Relaxed structures: In0.25Ga0.75N/Al0.375Ga0.625N on ZnO(0001)

Each layer is strained to the substrate's lattice, and an alloy is one quasirandom cell.

A superlattice of the two layers (Al8Ga34In6N48), relaxed in r2SCAN:
96
Lattice="6.456 0 0 -3.228 5.5911 0 0 0 31.2338" pbc="T T T"
N 1.726 0.894 0.636
N 0.01 3.849 0.602
N 4.749 0.894 0.651
N 3.236 3.726 0.714
In 0.014 1.874 1.325
Ga -1.599 4.682 1.297
Ga 1.617 4.678 1.311
Ga 3.233 1.858 1.353
N -1.683 4.729 3.246
N 1.7 4.718 3.274
N 0.02 1.779 3.427
N 3.229 1.86 3.353
Ga 3.25 3.756 3.924
Ga 1.609 0.913 4.018
Ga 4.863 0.932 3.986
In -0.007 3.76 4.069
N 4.942 0.978 5.926
N 3.342 3.792 5.871
N 1.528 0.867 6.002
N -0.086 3.675 6.192
Ga -0.004 1.834 6.726
In 3.234 1.878 6.7
Ga -1.638 4.659 6.729
In 1.664 4.665 6.766
N -0.014 1.843 8.744
N -1.647 4.651 8.721
N 3.22 1.871 8.839
N 1.62 4.649 8.892
Ga 1.611 0.912 9.386
Ga 4.822 0.929 9.43
Ga -0.029 3.728 9.383
Ga 3.233 3.72 9.464
N 1.702 0.873 11.328
N -0.024 3.831 11.349
N 4.733 0.887 11.359
N 3.224 3.715 11.423
In -0.003 1.849 12.048
Ga 3.214 1.845 12.05
Ga -1.631 4.673 12.026
Ga 1.603 4.669 12.005
N 3.214 1.854 14.049
N -1.718 4.723 13.98
N 1.695 4.718 13.968
N -0.009 1.756 14.154
Ga 1.606 0.919 14.728
Ga 4.828 0.916 14.717
Ga 3.216 3.737 14.656
In -0.01 3.758 14.73
N 3.221 3.727 16.641
N 1.576 0.937 16.704
N 4.866 0.937 16.695
N -0.007 3.684 16.85
Al -0.008 1.845 17.324
Ga 3.223 1.861 17.286
Ga -1.635 4.655 17.339
Ga 1.621 4.657 17.334
N -0.006 1.887 19.227
N 3.227 1.863 19.24
N -1.594 4.633 19.29
N 1.586 4.636 19.281
Al 0 3.714 19.843
Ga 1.608 0.931 19.852
Ga 4.842 0.927 19.862
Ga 3.221 3.72 19.881
N 1.617 0.933 21.795
N 4.84 0.89 21.814
N 0.038 3.742 21.755
N 3.193 3.74 21.831
Ga 0 1.866 22.396
Ga 3.23 1.857 22.42
Ga -1.605 4.655 22.395
Al 1.608 4.655 22.394
N 0.004 1.824 24.343
N -1.64 4.682 24.348
N 1.646 4.682 24.293
N 3.231 1.859 24.38
Al 1.612 0.934 24.918
Al 4.851 0.927 24.909
Ga 0.009 3.726 24.913
Al 3.226 3.734 24.887
N 1.577 0.956 26.81
N 4.89 0.953 26.803
N 3.23 3.738 26.77
N 0.008 3.69 26.855
Al 0.004 1.865 27.435
Ga 3.235 1.874 27.389
Ga -1.617 4.662 27.418
Ga 1.627 4.664 27.424
N 0.005 1.912 29.345
N 3.237 1.881 29.33
N -1.582 4.642 29.367
N 1.596 4.644 29.371
Ga 1.637 0.935 29.939
Ga 4.833 0.936 29.949
Al 0.007 3.749 29.948
Ga 3.234 3.73 29.983

A superlattice of the two layers (Al8Ga33In7N48), relaxed in r2SCAN:
96
Lattice="6.456 0 0 -3.228 5.5911 0 0 0 31.2338" pbc="T T T"
N 0.017 1.771 0.641
N -1.685 4.723 0.637
N 1.699 4.712 0.608
N 3.225 1.861 0.735
Ga 1.592 0.921 1.342
Ga 4.875 0.931 1.296
Ga 3.243 3.758 1.286
In 0.001 3.728 1.378
N 4.959 0.992 3.233
N 3.337 3.799 3.218
N 1.519 0.881 3.321
N -0.083 3.679 3.503
In 3.24 1.876 4.006
Ga -1.635 4.669 4.039
Ga -0.001 1.845 4.057
In 1.658 4.68 4.078
N -1.636 4.66 6.025
N -0.005 1.853 6.062
N 3.234 1.878 6.144
N 1.631 4.66 6.2
Ga 1.625 0.921 6.687
Ga 4.831 0.937 6.743
Ga -0.018 3.74 6.685
Ga 3.244 3.727 6.766
N 1.718 0.88 8.622
N -0.008 3.842 8.642
N 4.746 0.893 8.671
N 3.235 3.721 8.724
In 0.017 1.863 9.334
Ga -1.613 4.68 9.315
Ga 1.614 4.673 9.31
Ga 3.223 1.851 9.353
N -1.694 4.73 11.256
N 1.698 4.716 11.273
N 0.016 1.774 11.432
N 3.219 1.857 11.353
Ga 3.243 3.751 11.929
Ga 1.604 0.912 12.026
Ga 4.855 0.93 11.98
In -0.012 3.759 12.054
N 4.939 0.977 13.916
N 3.341 3.79 13.876
N 1.526 0.863 14.002
N -0.087 3.676 14.17
Ga -0.007 1.837 14.707
In 3.234 1.873 14.694
Ga -1.633 4.656 14.725
In 1.657 4.665 14.752
N -0.014 1.883 16.708
N -1.602 4.628 16.718
N 3.224 1.859 16.83
N 1.578 4.63 16.877
Ga 1.591 0.915 17.349
Al -0.021 3.709 17.347
Ga 4.846 0.929 17.401
Ga 3.231 3.724 17.413
N 1.601 0.92 19.293
N 4.837 0.889 19.341
N 0.015 3.732 19.257
N 3.192 3.738 19.352
Ga -0.007 1.861 19.908
Ga 3.217 1.851 19.921
Al 1.597 4.647 19.892
Ga -1.614 4.65 19.913
N -0.002 1.819 21.848
N 1.636 4.673 21.789
N 3.219 1.853 21.878
N -1.649 4.678 21.856
Al 1.605 0.928 22.421
Al 4.841 0.92 22.399
Ga 0.001 3.722 22.412
Al 3.215 3.728 22.387
N 1.571 0.949 24.306
N 4.88 0.946 24.289
N 0 3.685 24.346
N 3.222 3.732 24.269
Al -0.005 1.86 24.912
Ga 3.23 1.864 24.883
Ga -1.62 4.656 24.912
Ga 1.615 4.661 24.913
N -0.003 1.908 26.808
N 3.235 1.868 26.822
N -1.579 4.637 26.862
N 1.581 4.642 26.857
Ga 1.615 0.941 27.414
Ga 4.845 0.936 27.437
Al 0.005 3.725 27.439
Ga 3.227 3.726 27.445
N 1.627 0.944 29.349
N 0.045 3.75 29.344
N 4.842 0.901 29.384
N 3.198 3.742 29.39
Ga -1.611 4.673 29.944
Ga 0.01 1.861 29.95
Ga 3.23 1.864 29.998
Al 1.625 4.668 29.958
